Relaxed structures from a DFT study of the Si vacancy on Si-terminated MnP-type NiSi(011)

They can include metastable forms and reference structures, such as a clean host or a free molecule. Learned potentials proposed many of the starting structures, and made any amorphous part.

A slab (Ni96Si111), relaxed in r2SCAN with the first 80 atoms held:
207
Lattice="10.2218 -12.9937 0 10.2218 12.9937 0 0 0 24" pbc="T T F"
Si 11.136 -11.628 6.5
Si 6.753 -8.38 6.5
Si 11.863 -8.38 6.5
Si 6.025 -5.131 6.5
Si 11.136 -5.131 6.5
Si 16.246 -5.131 6.5
Si 1.642 -1.883 6.5
Si 6.753 -1.883 6.5
Si 11.863 -1.883 6.5
Si 16.974 -1.883 6.5
Si 6.025 1.366 6.5
Si 11.136 1.366 6.5
Si 16.246 1.366 6.5
Si 6.753 4.614 6.5
Si 11.863 4.614 6.5
Si 11.136 7.862 6.5
Si 9.308 -9.972 7.456
Si 8.58 -6.723 7.456
Si 13.691 -6.723 7.456
Si 4.197 -3.475 7.456
Si 9.308 -3.475 7.456
Si 14.419 -3.475 7.456
Si 3.469 -0.227 7.456
Si 8.58 -0.227 7.456
Si 13.691 -0.227 7.456
Si 18.802 -0.227 7.456
Si 4.197 3.022 7.456
Si 9.308 3.022 7.456
Si 14.419 3.022 7.456
Si 8.58 6.27 7.456
Si 13.691 6.27 7.456
Si 9.308 9.519 7.456
Ni 10.261 -8.023 8.236
Ni 7.627 -4.775 8.236
Ni 12.738 -4.775 8.236
Ni 5.15 -1.527 8.236
Ni 10.261 -1.527 8.236
Ni 15.372 -1.527 8.236
Ni 2.516 1.722 8.236
Ni 7.627 1.722 8.236
Ni 12.738 1.722 8.236
Ni 17.849 1.722 8.236
Ni 5.15 4.97 8.236
Ni 10.261 4.97 8.236
Ni 15.372 4.97 8.236
Ni 7.627 8.219 8.236
Ni 12.738 8.219 8.236
Ni 10.261 11.467 8.236
Ni 10.183 -11.855 8.587
Ni 7.706 -8.607 8.587
Ni 12.816 -8.607 8.587
Ni 5.072 -5.358 8.587
Ni 10.183 -5.358 8.587
Ni 15.293 -5.358 8.587
Ni 2.595 -2.11 8.587
Ni 7.706 -2.11 8.587
Ni 12.816 -2.11 8.587
Ni 17.927 -2.11 8.587
Ni 5.072 1.138 8.587
Ni 10.183 1.138 8.587
Ni 15.293 1.138 8.587
Ni 7.706 4.387 8.587
Ni 12.816 4.387 8.587
Ni 10.183 7.635 8.587
Si 11.136 -9.907 9.367
Si 6.753 -6.659 9.367
Si 11.863 -6.659 9.367
Si 6.025 -3.41 9.367
Si 11.136 -3.41 9.367
Si 16.246 -3.41 9.367
Si 1.642 -0.162 9.367
Si 6.753 -0.162 9.367
Si 11.863 -0.162 9.367
Si 16.974 -0.162 9.367
Si 6.025 3.087 9.367
Si 11.136 3.087 9.367
Si 16.246 3.087 9.367
Si 6.753 6.335 9.367
Si 11.863 6.335 9.367
Si 11.136 9.584 9.367
Si 9.281 -8.331 10.318
Si 8.565 -5.062 10.325
Si 13.69 -5.088 10.347
Si 4.191 -1.828 10.332
Si 9.298 -1.826 10.333
Si 14.411 -1.837 10.336
Si 8.591 1.409 10.334
Si 13.703 1.411 10.335
Si 18.8 1.425 10.344
Si 9.304 4.663 10.332
Si 14.41 4.665 10.327
Si 8.588 7.909 10.334
Si 13.696 7.922 10.328
Si 9.298 11.154 10.335
Si 3.466 1.437 10.351
Si 4.174 4.67 10.361
Ni 10.246 -12.91 11.129
Ni 5.135 -6.388 11.111
Ni 10.243 -6.361 11.091
Ni 17.853 -3.155 11.132
Ni 2.523 -3.148 11.128
Ni 7.627 -3.141 11.143
Ni 12.739 -3.149 11.143
Ni 5.149 0.102 11.125
Ni 10.263 0.098 11.132
Ni 15.37 0.095 11.134
Ni 7.637 3.34 11.119
Ni 12.746 3.345 11.119
Ni 10.263 6.596 11.119
Ni 7.625 -9.635 11.167
Ni 12.737 -9.618 11.158
Ni 15.367 -6.41 11.155
Ni 10.164 -10.235 11.435
Ni 7.699 -6.952 11.426
Ni 5.065 -3.713 11.441
Ni 10.164 -3.709 11.434
Ni 15.29 -3.732 11.439
Ni 2.614 -0.481 11.448
Ni 7.717 -0.472 11.444
Ni 12.826 -0.478 11.446
Ni 17.928 -0.478 11.44
Ni 5.074 2.772 11.439
Ni 10.182 2.774 11.436
Ni 15.289 2.776 11.438
Ni 7.717 6.02 11.438
Ni 12.826 6.027 11.432
Ni 10.179 9.268 11.438
Ni 12.805 -6.952 11.514
Si 11.028 -8.219 12.136
Si 6.708 -5.04 12.228
Si 11.804 -5.016 12.245
Si 6.05 -1.778 12.226
Si 11.164 -1.789 12.229
Si 16.27 -1.794 12.217
Si 1.603 1.406 12.193
Si 6.732 1.458 12.225
Si 11.843 1.461 12.212
Si 16.956 1.468 12.222
Si 6.079 4.686 12.236
Si 11.174 4.708 12.203
Si 16.25 4.73 12.195
Si 6.736 7.952 12.221
Si 11.84 7.956 12.214
Si 11.173 11.195 12.223
Si 9.243 -6.65 13.226
Si 13.713 2.946 13.245
Si 8.616 2.956 13.244
Si 9.313 6.208 13.244
Si 14.399 6.216 13.245
Si 8.672 -10 13.321
Si 14.447 -6.855 13.316
Si 13.732 -3.562 13.263
Si 3.495 -3.539 13.258
Si 8.582 -3.517 13.276
Si 4.21 -0.271 13.277
Si 9.299 -0.293 13.26
Si 14.4 -0.311 13.269
Si 19.485 -0.345 13.258
Si 8.615 9.452 13.261
Si 3.662 3.02 13.371
Ni 11.785 -9.767 13.542
Ni 10.226 -11.474 13.939
Ni 7.563 -8.06 13.902
Ni 10.245 -4.788 13.927
Ni 12.718 4.886 13.949
Ni 15.425 -4.879 13.96
Ni 5.165 -4.848 13.98
Ni 2.512 -1.614 13.969
Ni 7.6 -1.593 13.979
Ni 12.715 -1.638 13.987
Ni 17.806 -1.623 13.966
Ni 10.305 1.645 13.954
Ni 15.403 1.635 13.96
Ni 5.262 1.653 14.022
Ni 7.662 4.893 13.978
Ni 10.305 8.134 13.967
Ni 2.606 1.002 14.133
Ni 10.039 -8.405 14.228
Ni 7.619 -5.455 14.227
Ni 12.819 -5.538 14.153
Ni 15.338 -2.25 14.208
Ni 5.11 -2.221 14.213
Ni 10.223 -2.211 14.218
Ni 7.706 1.016 14.203
Ni 12.791 1.005 14.194
Ni 17.883 1.013 14.205
Ni 10.24 4.258 14.187
Ni 15.311 4.269 14.18
Ni 7.703 7.511 14.201
Ni 12.784 7.507 14.198
Ni 10.239 10.74 14.211
Si 12.311 -7.742 14.343
Ni 5.246 4.265 14.265
Si 11.878 -3.622 14.902
Si 0.928 -0.265 14.9
Si 17.022 2.991 14.902
Si 5.968 -6.794 14.983
Si 17.019 -3.555 14.965
Si 6.776 -3.521 14.983
Si 6.013 -0.28 14.992
Si 11.113 -0.282 14.961
Si 16.213 -0.296 14.968
Si 6.901 2.955 15.045
Si 11.915 2.955 14.963
Si 6.057 6.217 15.011
Si 11.112 6.198 14.961
Si 11.92 9.45 14.971
